Relaxed structures from a DFT study of these cases:
- MoO2Br2 adsorbed on β-Si3N4(0001) with 6.0 OH and 6.0 NH per nm²
- the reaction O-H* + MoO2Br2 → O-MoO2Br* + HBr on β-Si3N4(0001) with 6.0 OH and 6.0 NH per nm²
- the reaction O-H* + MoO2Br2 → O-MoOBr2(OH)* on β-Si3N4(0001) with 6.0 OH and 6.0 NH per nm²
- the reaction MoO2Br2 → MoO2Br2(HO)* (in which the surface's Si-O bond parts, with what it took from the surface in brackets) on β-Si3N4(0001) with 6.0 OH and 6.0 NH per nm²

They can include metastable forms and reference structures, such as a clean host or a free molecule. Learned potentials proposed many of the starting structures, and made any amorphous part.

A slab (Br2H36MoN60O11Si45), relaxed in r2SCAN+rVV10 with the first 60 atoms held:
155
Lattice="13.1581 0 0 -6.5791 11.3953 0 0 0 27.5" pbc="T T F"
H 10.907 0.976 6
H 6.859 1.361 6
H 1.971 1.461 6
H 4.328 4.775 6
H 0.28 5.159 6
H 8.55 5.26 6
H -2.251 8.573 6
H 6.859 8.958 6
H 1.971 9.058 6
H 4.546 1.866 6.36
H -0.657 2.727 6.36
H 9.268 3.005 6.359
H -2.033 5.664 6.36
H 5.922 6.525 6.36
H 2.69 6.803 6.359
H 4.546 9.463 6.36
H -0.657 10.323 6.36
H -3.89 10.602 6.359
N 8.772 0 7.197
Si 10.487 0.212 7.197
Si 7.731 1.378 7.197
Si 1.52 2.207 7.197
N -0.203 2.392 7.197
N 4.609 2.426 7.197
N 8.752 2.779 7.197
N 2.193 3.798 7.197
Si 3.908 4.011 7.197
Si 1.152 5.177 7.197
Si 8.099 6.006 7.197
N -1.97 6.225 7.197
N 6.376 6.19 7.197
N 2.173 6.577 7.197
N -4.386 7.597 7.197
Si -2.672 7.809 7.197
Si 7.731 8.975 7.197
Si 1.52 9.804 7.197
N -0.203 9.989 7.197
N 4.609 10.023 7.197
N -4.406 10.375 7.197
N 4.386 0 8.649
N 10.985 1.02 8.649
N 1.97 1.372 8.649
N 6.782 1.406 8.649
Si 5.059 1.591 8.649
Si -1.152 2.42 8.649
Si 9.251 3.586 8.649
N -2.193 3.798 8.649
N 4.406 4.818 8.649
N 0.203 5.205 8.649
N 8.549 5.171 8.649
Si -1.52 5.39 8.649
Si 5.427 6.218 8.649
Si 2.672 7.384 8.649
N 4.386 7.597 8.649
N -2.173 8.617 8.649
N 1.97 8.969 8.649
N 6.782 9.003 8.649
Si 5.059 9.188 8.649
Si -1.152 10.017 8.649
Si -3.908 11.183 8.649
N 8.775 0.002 10.119
Si 10.495 0.202 10.104
Si 7.739 1.389 10.099
Si 1.501 2.213 10.096
N -0.224 2.401 10.103
N 4.615 2.406 10.102
N 8.761 2.795 10.105
N 2.196 3.799 10.114
Si 3.916 3.995 10.098
Si 1.163 5.187 10.099
Si 8.086 6.007 10.102
N -1.961 6.215 10.1
N 6.36 6.191 10.102
N 2.189 6.587 10.101
N 8.767 7.598 10.116
Si -2.674 7.797 10.089
Si 7.735 8.988 10.097
Si 1.513 9.807 10.096
N -0.216 9.987 10.09
N 4.615 10.007 10.1
N -4.401 10.39 10.097
N 1.945 1.383 11.546
N 6.792 1.39 11.545
N -2.196 8.617 11.532
N 1.975 8.977 11.538
N 6.793 9.021 11.547
Si -1.162 10.004 11.544
N 10.991 1.002 11.555
Si 5.078 1.577 11.563
Si -1.172 2.414 11.571
Si 9.239 3.603 11.576
N 4.424 4.788 11.551
N 0.225 5.22 11.552
N 8.542 5.19 11.559
Si -1.493 5.397 11.566
Si 5.423 6.198 11.569
Si 2.67 7.399 11.564
Si 5.07 9.185 11.566
Si -3.922 11.208 11.555
N -2.195 3.813 11.671
N 4.392 7.589 11.672
N -2.202 11.391 11.662
N 8.695 2.734 12.936
N -0.141 9.981 12.902
Si 10.469 0.24 13.033
Si 7.73 1.343 13.01
Si 1.536 2.223 13.012
N -0.166 2.419 12.971
N 4.583 2.437 12.979
Si 3.898 4.014 13.015
Si 1.154 5.156 13.02
Si 8.131 6.015 13.021
N 6.426 6.208 12.976
N -1.981 6.295 12.952
N 2.171 6.538 12.977
Si -2.697 7.835 12.979
Si 7.717 8.965 13.013
Si 1.544 9.806 13.004
N 4.564 10.049 12.966
N -4.43 10.348 12.96
N 2.202 3.798 13.121
N -4.389 7.612 13.147
N 2.193 11.388 13.158
H 4.105 1.816 13.634
H 2.941 6.446 13.639
H 6.111 6.915 13.639
H 4.11 9.43 13.638
H -3.677 10.319 13.64
H -0.485 3.105 13.654
H -2.277 5.68 13.704
H -0.594 10.388 13.708
H 9.115 3.038 13.807
H 6.035 2.011 14.204
H 1.846 8.035 14.249
H 1.817 0.478 14.318
O 2.066 1.413 14.328
O 6.744 1.35 14.34
H 11.857 1.369 14.292
O 4.351 4.882 14.321
H 5.275 5.17 14.262
O 8.664 5.162 14.318
O -2.239 8.773 14.264
O 6.751 8.914 14.327
O 2.031 8.985 14.329
H 6.024 9.555 14.271
O 10.943 1.057 14.356
O 0.219 5.05 14.351
H -0.346 5.79 14.603
H 8.947 5.696 15.071
H 5.933 0.177 15.253
O -1.39 10.966 15.527
Mo -1.948 9.282 16.032
Br -2 6.741 16.425
O -3.417 9.607 16.732
Br -0.22 9.257 17.753

A slab (H36N60O9Si45), relaxed in r2SCAN+rVV10 with the first 60 atoms held:
150
Lattice="13.1581 0 0 -6.5791 11.3953 0 0 0 27.5" pbc="T T F"
H 10.907 0.976 6
H 6.859 1.361 6
H 1.971 1.461 6
H 4.328 4.775 6
H 0.28 5.159 6
H 8.55 5.26 6
H -2.251 8.573 6
H 6.859 8.958 6
H 1.971 9.058 6
H 4.546 1.866 6.36
H -0.657 2.727 6.36
H 9.269 3.005 6.359
H -2.033 5.664 6.36
H 5.922 6.525 6.36
H 2.689 6.803 6.359
H 4.546 9.463 6.36
H -0.657 10.323 6.36
H -3.89 10.602 6.359
N 8.772 0 7.197
Si 10.487 0.212 7.197
Si 7.731 1.379 7.197
Si 1.52 2.207 7.197
N -0.203 2.392 7.197
N 4.609 2.426 7.197
N 8.752 2.779 7.197
N 2.193 3.798 7.197
Si 3.908 4.011 7.197
Si 1.152 5.177 7.197
Si 8.099 6.006 7.197
N -1.97 6.225 7.197
N 6.376 6.191 7.197
N 2.173 6.577 7.197
N -4.386 7.597 7.197
Si -2.672 7.809 7.197
Si 7.731 8.975 7.197
Si 1.52 9.804 7.197
N -0.203 9.989 7.197
N 4.609 10.023 7.197
N -4.406 10.375 7.197
N 4.386 0 8.649
N 10.985 1.02 8.649
N 1.97 1.372 8.649
N 6.783 1.406 8.649
Si 5.059 1.591 8.649
Si -1.152 2.42 8.649
Si 9.251 3.586 8.649
N -2.193 3.799 8.649
N 4.406 4.818 8.649
N 0.203 5.205 8.649
N 8.549 5.171 8.649
Si -1.52 5.389 8.649
Si 5.427 6.218 8.649
Si 2.672 7.384 8.649
N 4.386 7.597 8.649
N -2.173 8.617 8.649
N 1.97 8.969 8.649
N 6.782 9.003 8.649
Si 5.059 9.188 8.649
Si -1.152 10.017 8.649
Si -3.908 11.183 8.649
N 8.777 0.002 10.116
Si 10.496 0.199 10.097
Si 7.74 1.386 10.1
Si 1.509 2.211 10.1
N -0.219 2.396 10.1
N 4.616 2.415 10.101
N 8.764 2.79 10.1
N 2.189 3.802 10.117
Si 3.91 4.001 10.095
Si 1.159 5.192 10.097
Si 8.082 6.005 10.097
N -1.965 6.209 10.1
N 6.358 6.189 10.098
N 2.18 6.594 10.098
N 8.771 7.592 10.117
Si -2.67 7.798 10.1
Si 7.738 8.982 10.095
Si 1.511 9.807 10.095
N -0.216 9.988 10.101
N 4.62 10.009 10.098
N -4.4 10.387 10.101
N 11 0.996 11.549
N 4.38 4.823 11.537
N 0.217 5.23 11.55
N 8.521 5.17 11.55
N 1.987 8.989 11.536
N 6.791 8.978 11.536
N 4.386 0 11.634
N 1.967 1.392 11.554
N 6.801 1.399 11.554
Si 5.077 1.585 11.564
Si -1.158 2.406 11.565
Si 9.242 3.598 11.565
Si -1.505 5.391 11.565
Si 5.409 6.205 11.557
Si 2.669 7.407 11.557
N -2.189 8.604 11.555
Si 5.08 9.179 11.557
Si -1.166 10.005 11.564
Si -3.911 11.201 11.564
N -2.193 3.798 11.673
N 4.386 7.597 11.663
N 4.607 2.489 12.93
N -0.149 9.959 12.93
N -4.459 10.343 12.93
Si 10.481 0.216 13.012
Si 7.726 1.336 13.011
Si 1.559 2.224 13.011
N -0.151 2.419 12.967
N 8.749 2.72 12.966
Si 3.902 4.027 13.005
Si 1.152 5.17 13.012
Si 8.105 6.009 13.012
N 6.402 6.203 12.969
N -2.02 6.257 12.966
N 2.171 6.548 12.969
Si -2.706 7.835 13.011
Si 7.72 8.962 13.005
Si 1.536 9.802 13.005
N 4.586 10.04 12.969
N 2.197 3.815 13.152
N 8.756 7.593 13.152
N 2.205 11.383 13.151
H 9.525 2.626 13.623
H -0.457 3.137 13.623
H -2.487 5.632 13.623
H 2.942 6.458 13.63
H 6.094 6.916 13.63
H 4.121 9.417 13.629
H 4.859 2.039 13.803
H -0.664 9.957 13.802
H -4.201 10.789 13.803
H 11.858 1.397 14.226
H 8.437 4.226 14.226
H -0.558 5.775 14.228
O 10.94 1.088 14.317
O 2.021 1.356 14.334
O 6.744 1.369 14.335
O 4.351 4.869 14.333
O 0.167 5.134 14.318
H 5.274 5.163 14.265
O 8.629 5.175 14.318
H 1.834 8.045 14.266
O -2.183 8.667 14.335
O 6.765 8.931 14.332
O 2.041 8.991 14.333
H 6.048 9.581 14.262
H 7.059 0.804 15.046
H 2.361 1.907 15.044
H -2.828 8.685 15.047

A slab (BrH35MoN60O11Si45), relaxed in r2SCAN+rVV10 with the first 60 atoms held:
153
Lattice="13.1581 0 0 -6.5791 11.3953 0 0 0 27.5" pbc="T T F"
H 10.907 0.976 6
H 6.859 1.361 6
H 1.971 1.461 6
H 4.328 4.775 6
H 0.28 5.159 6
H 8.55 5.26 6
H -2.251 8.573 6
H 6.859 8.958 6
H 1.971 9.058 6
H 4.546 1.866 6.36
H -0.657 2.727 6.36
H 9.269 3.005 6.359
H -2.033 5.664 6.36
H 5.922 6.525 6.36
H 2.689 6.803 6.359
H 4.546 9.463 6.36
H -0.657 10.323 6.36
H -3.89 10.602 6.359
N 8.772 0 7.197
Si 10.487 0.212 7.197
Si 7.731 1.379 7.197
Si 1.52 2.207 7.197
N -0.203 2.392 7.197
N 4.609 2.426 7.197
N 8.752 2.779 7.197
N 2.193 3.798 7.197
Si 3.908 4.011 7.197
Si 1.152 5.177 7.197
Si 8.099 6.006 7.197
N -1.97 6.225 7.197
N 6.376 6.191 7.197
N 2.173 6.577 7.197
N -4.386 7.597 7.197
Si -2.672 7.809 7.197
Si 7.731 8.975 7.197
Si 1.52 9.804 7.197
N -0.203 9.989 7.197
N 4.609 10.023 7.197
N -4.406 10.375 7.197
N 4.386 0 8.649
N 10.985 1.02 8.649
N 1.97 1.372 8.649
N 6.783 1.406 8.649
Si 5.059 1.591 8.649
Si -1.152 2.42 8.649
Si 9.251 3.586 8.649
N -2.193 3.799 8.649
N 4.406 4.818 8.649
N 0.203 5.205 8.649
N 8.549 5.171 8.649
Si -1.52 5.389 8.649
Si 5.427 6.218 8.649
Si 2.672 7.384 8.649
N 4.386 7.597 8.649
N -2.173 8.617 8.649
N 1.97 8.969 8.649
N 6.782 9.003 8.649
Si 5.059 9.188 8.649
Si -1.152 10.017 8.649
Si -3.908 11.183 8.649
N 8.772 0.002 10.108
Si 10.491 0.2 10.098
Si 7.737 1.386 10.099
Si 1.509 2.213 10.092
N -0.219 2.388 10.103
N 4.61 2.412 10.101
N 8.762 2.789 10.099
N 2.19 3.802 10.114
Si 3.911 4.002 10.096
Si 1.161 5.194 10.098
Si 8.083 6.004 10.098
N -1.969 6.204 10.102
N 6.359 6.196 10.099
N 2.187 6.592 10.099
N 8.769 7.594 10.119
Si -2.67 7.793 10.097
Si 7.738 8.985 10.097
Si 1.511 9.807 10.093
N -0.217 9.986 10.1
N 4.624 10.012 10.103
N -4.402 10.391 10.098
N 1.981 1.39 11.544
N 6.791 1.403 11.549
N 4.389 4.824 11.535
N 0.218 5.233 11.548
N 8.525 5.167 11.548
N 1.989 8.987 11.531
N 10.978 1.002 11.55
Si 5.07 1.581 11.564
Si -1.157 2.392 11.572
Si 9.244 3.593 11.565
Si -1.502 5.378 11.564
Si 5.412 6.211 11.559
Si 2.675 7.409 11.559
N -2.184 8.594 11.552
N 6.801 9.012 11.551
Si 5.083 9.198 11.574
Si -1.161 9.994 11.562
Si -3.909 11.197 11.56
N -2.194 11.384 11.645
N 10.968 3.789 11.674
N 4.394 7.609 11.672
N -0.127 2.388 12.947
N 4.584 2.477 12.931
N -0.15 9.942 12.928
N -4.422 10.331 12.949
Si 10.462 0.231 13.016
Si 7.715 1.334 13.004
Si 1.566 2.256 12.971
N 8.74 2.718 12.964
Si 3.908 4.031 13.007
Si 1.147 5.175 13.015
Si 8.108 6.002 13.011
N -2.014 6.239 12.971
N 6.408 6.207 12.966
N 2.171 6.552 12.968
Si -2.696 7.811 13
Si 7.733 8.952 13.011
Si 1.536 9.797 12.998
N 4.6 10.069 12.988
N 2.206 3.829 13.126
N 8.767 7.582 13.147
N 2.185 11.38 13.111
H 9.503 2.64 13.636
H -2.481 5.612 13.625
H 2.935 6.466 13.637
H 6.097 6.91 13.636
H -0.532 2.912 13.717
H 4.171 9.443 13.668
H -3.716 10.378 13.676
H 4.841 2.039 13.808
H -0.657 9.967 13.804
H 8.426 4.224 14.238
O 10.818 1.142 14.323
O 6.729 1.362 14.324
O 4.359 4.871 14.332
O 0.184 5.133 14.331
H 5.284 5.159 14.274
O 8.628 5.171 14.319
H -0.545 5.769 14.258
H 1.839 8.058 14.284
O -2.196 8.689 14.306
O 6.795 8.888 14.349
O 2.048 9.004 14.333
O 2.051 1.445 14.35
H 6.152 9.608 14.402
H 11.612 0.91 14.827
H 7.066 0.841 15.058
H -2.762 8.588 15.078
O 12.998 0.183 15.707
Mo 1.423 0.761 15.93
Br -3.706 10.445 16.827
O 1.332 1.997 17.059

A slab (Br2H36MoN60O11Si45), relaxed in r2SCAN+rVV10 with the first 60 atoms held:
155
Lattice="13.1581 0 0 -6.5791 11.3953 0 0 0 27.5" pbc="T T F"
H 10.907 0.976 6
H 6.859 1.361 6
H 1.971 1.461 6
H 4.328 4.775 6
H 0.28 5.159 6
H 8.55 5.26 6
H -2.251 8.573 6
H 6.859 8.958 6
H 1.971 9.058 6
H 4.546 1.866 6.36
H -0.657 2.727 6.36
H 9.269 3.005 6.359
H -2.033 5.664 6.36
H 5.922 6.525 6.36
H 2.689 6.803 6.359
H 4.546 9.463 6.36
H -0.657 10.323 6.36
H -3.89 10.602 6.359
N 8.772 0 7.197
Si 10.487 0.212 7.197
Si 7.731 1.379 7.197
Si 1.52 2.207 7.197
N -0.203 2.392 7.197
N 4.609 2.426 7.197
N 8.752 2.779 7.197
N 2.193 3.798 7.197
Si 3.908 4.011 7.197
Si 1.152 5.177 7.197
Si 8.099 6.006 7.197
N -1.97 6.225 7.197
N 6.376 6.191 7.197
N 2.173 6.577 7.197
N -4.386 7.597 7.197
Si -2.672 7.809 7.197
Si 7.731 8.975 7.197
Si 1.52 9.804 7.197
N -0.203 9.989 7.197
N 4.609 10.023 7.197
N -4.406 10.375 7.197
N 4.386 0 8.649
N 10.985 1.02 8.649
N 1.97 1.372 8.649
N 6.783 1.406 8.649
Si 5.059 1.591 8.649
Si -1.152 2.42 8.649
Si 9.251 3.586 8.649
N -2.193 3.799 8.649
N 4.406 4.818 8.649
N 0.203 5.205 8.649
N 8.549 5.171 8.649
Si -1.52 5.389 8.649
Si 5.427 6.218 8.649
Si 2.672 7.384 8.649
N 4.386 7.597 8.649
N -2.173 8.617 8.649
N 1.97 8.969 8.649
N 6.782 9.003 8.649
Si 5.059 9.188 8.649
Si -1.152 10.017 8.649
Si -3.908 11.183 8.649
N 8.772 0.004 10.113
Si 10.489 0.204 10.099
Si 7.739 1.392 10.1
Si 1.508 2.214 10.097
N -0.22 2.393 10.103
N 4.618 2.408 10.101
N 8.769 2.791 10.1
N 2.193 3.802 10.108
Si 3.914 3.993 10.096
Si 1.16 5.189 10.097
Si 8.084 6.003 10.099
N -1.968 6.206 10.101
N 6.359 6.192 10.1
N 2.184 6.59 10.098
N 8.769 7.595 10.125
Si -2.667 7.796 10.103
Si 7.742 8.986 10.087
Si 1.509 9.808 10.096
N -0.219 9.986 10.103
N 4.611 10.007 10.098
N -4.4 10.39 10.097
N 1.965 1.393 11.545
N 4.417 4.788 11.548
N 0.218 5.228 11.547
N 1.987 8.989 11.537
N 6.787 9.009 11.533
Si 5.064 9.167 11.542
N 11.004 0.983 11.559
N 6.803 1.423 11.553
Si 5.084 1.582 11.568
Si -1.153 2.397 11.577
Si 9.25 3.596 11.568
N 8.524 5.17 11.553
Si -1.501 5.386 11.568
Si 5.413 6.192 11.56
Si 2.66 7.402 11.56
N -2.187 8.598 11.557
Si -1.164 9.996 11.571
Si -3.909 11.213 11.554
N -2.186 3.793 11.673
N 4.384 7.585 11.659
N -2.192 11.394 11.653
N -0.148 9.959 12.934
N -4.424 10.332 12.925
Si 10.478 0.214 13.024
Si 7.73 1.337 13.024
Si 1.55 2.217 13.018
N -0.15 2.387 12.973
N 4.576 2.446 12.972
N 8.763 2.718 12.966
Si 3.891 4.017 13.015
Si 1.151 5.157 13.012
Si 8.109 6.003 13.018
N 6.409 6.206 12.966
N -2.019 6.254 12.967
N 2.17 6.538 12.964
Si -2.691 7.833 13.026
Si 7.754 8.959 12.96
Si 1.532 9.806 13.009
N 4.592 10.01 12.998
N 2.197 3.806 13.115
N 2.208 11.381 13.121
N 8.755 7.591 13.162
H 9.523 2.647 13.641
H -2.453 5.629 13.645
H 2.93 6.463 13.639
H 4.013 9.401 13.586
H 4.157 1.822 13.66
H -0.503 3.018 13.69
H 6.064 6.864 13.661
H -3.826 10.491 13.727
H -0.629 10.13 13.81
H 5.848 9.558 13.889
O 6.666 9.035 14.226
O 2.116 1.432 14.331
H 6.07 1.976 14.296
H 8.441 4.231 14.26
O 4.326 4.88 14.333
O 0.182 5.118 14.325
H 5.256 5.145 14.322
O 8.625 5.183 14.331
H -0.517 5.788 14.282
H 1.853 8.06 14.296
O -2.206 8.691 14.33
O 2.087 8.999 14.317
O 10.896 1.046 14.361
O 6.792 1.334 14.352
H 11.841 1.128 14.532
H 1.518 0.811 14.774
H -2.856 8.716 15.049
O -6.313 11.209 15.728
O -4.504 9.106 15.979
Mo 7.085 9.639 16.341
Br 5.191 8.082 16.58
Br 7.24 10.05 18.706

A slab (Br2H36MoN60O11Si45), relaxed in r2SCAN+rVV10 with the first 60 atoms held:
155
Lattice="13.1581 0 0 -6.5791 11.3953 0 0 0 27.5" pbc="T T F"
H 10.907 0.976 6
H 6.859 1.361 6
H 1.971 1.461 6
H 4.328 4.775 6
H 0.28 5.159 6
H 8.55 5.26 6
H -2.251 8.573 6
H 6.859 8.958 6
H 1.971 9.058 6
H 4.546 1.866 6.36
H -0.657 2.727 6.36
H 9.268 3.005 6.359
H -2.033 5.664 6.36
H 5.922 6.525 6.36
H 2.69 6.803 6.359
H 4.546 9.463 6.36
H -0.657 10.323 6.36
H -3.89 10.602 6.359
N 8.772 0 7.197
Si 10.487 0.212 7.197
Si 7.731 1.378 7.197
Si 1.52 2.207 7.197
N -0.203 2.392 7.197
N 4.609 2.426 7.197
N 8.752 2.779 7.197
N 2.193 3.798 7.197
Si 3.908 4.011 7.197
Si 1.152 5.177 7.197
Si 8.099 6.006 7.197
N -1.97 6.225 7.197
N 6.376 6.19 7.197
N 2.173 6.577 7.197
N -4.386 7.597 7.197
Si -2.672 7.809 7.197
Si 7.731 8.975 7.197
Si 1.52 9.804 7.197
N -0.203 9.989 7.197
N 4.609 10.023 7.197
N -4.406 10.375 7.197
N 4.386 0 8.649
N 10.985 1.02 8.649
N 1.97 1.372 8.649
N 6.782 1.406 8.649
Si 5.059 1.591 8.649
Si -1.152 2.42 8.649
Si 9.251 3.586 8.649
N -2.193 3.798 8.649
N 4.406 4.818 8.649
N 0.203 5.205 8.649
N 8.549 5.171 8.649
Si -1.52 5.39 8.649
Si 5.427 6.218 8.649
Si 2.672 7.384 8.649
N 4.386 7.597 8.649
N -2.173 8.617 8.649
N 1.97 8.969 8.649
N 6.782 9.003 8.649
Si 5.059 9.188 8.649
Si -1.152 10.017 8.649
Si -3.908 11.183 8.649
Si 10.491 0.2 10.098
Si 7.741 1.385 10.097
Si 1.508 2.212 10.093
N -0.219 2.39 10.103
N 4.612 2.417 10.098
N 8.763 2.789 10.1
N 2.189 3.803 10.118
Si 3.908 4.005 10.092
Si 1.159 5.196 10.099
Si 8.085 6.006 10.098
N -1.967 6.201 10.102
N 6.359 6.196 10.1
N 2.186 6.594 10.102
N -4.383 7.592 10.112
Si -2.665 7.792 10.098
Si 7.741 8.981 10.1
Si 1.503 9.805 10.096
N -0.221 9.99 10.098
N 4.622 10.012 10.103
N -4.399 10.39 10.102
N 2.193 11.392 10.113
N 10.97 1.011 11.545
N 1.981 1.39 11.541
N 6.795 1.407 11.549
N 4.383 4.837 11.532
N 8.516 5.165 11.549
N -2.163 8.585 11.548
N 1.945 8.976 11.547
Si 5.073 1.584 11.555
Si -1.159 2.395 11.571
Si 9.245 3.599 11.564
N 0.218 5.23 11.55
Si -1.505 5.383 11.569
Si 5.412 6.224 11.559
Si 2.671 7.412 11.564
N 6.805 8.99 11.551
Si 5.092 9.202 11.574
Si -1.167 9.994 11.56
Si -3.911 11.194 11.57
N -2.19 3.791 11.674
N 4.388 7.615 11.671
N -2.19 11.389 11.653
N 4.595 2.488 12.914
Si 10.471 0.231 13.014
Si 7.728 1.353 12.996
Si 1.561 2.233 12.98
N -0.133 2.386 12.953
N 8.748 2.732 12.976
Si 3.897 4.026 12.976
Si 1.143 5.17 13.016
Si 8.109 6.009 13.015
N -2.01 6.241 12.973
N 6.396 6.202 12.98
N 2.169 6.545 12.97
Si -2.696 7.82 13.017
Si 7.735 8.956 13.02
Si 1.543 9.812 13.012
N -0.165 10.001 12.961
N 4.604 10.087 12.956
N -4.43 10.333 12.951
N 8.769 0.001 13.125
N 2.201 3.819 13.139
N 8.768 7.582 13.12
H 9.529 2.63 13.623
H -2.475 5.621 13.636
H 6.092 6.916 13.643
H -0.501 10.693 13.628
H -0.513 2.95 13.708
H 2.921 6.488 13.653
H 4.4 9.487 13.748
H -3.81 10.443 13.746
H 4.84 2.061 13.8
H 8.442 4.221 14.216
O 10.821 1.128 14.334
O 6.694 1.328 14.286
O 2.099 1.413 14.311
O 4.359 4.826 14.348
O 0.191 5.121 14.34
H 5.276 5.15 14.268
O 8.623 5.171 14.318
H -0.55 5.745 14.28
H 1.823 8.066 14.299
O -2.238 8.664 14.333
O 6.785 8.869 14.348
H -1.319 8.962 14.273
O 2.039 9.009 14.343
H 11.729 1.108 14.669
H 6.56 9.707 14.773
H 7.098 1.077 15.122
H 3.945 3.547 15.593
O 3.889 2.61 15.891
Mo 2.512 1.391 16.115
Br 0.154 0.399 16.339
O -3.22 11.389 16.418
Br 1.954 2.496 18.229
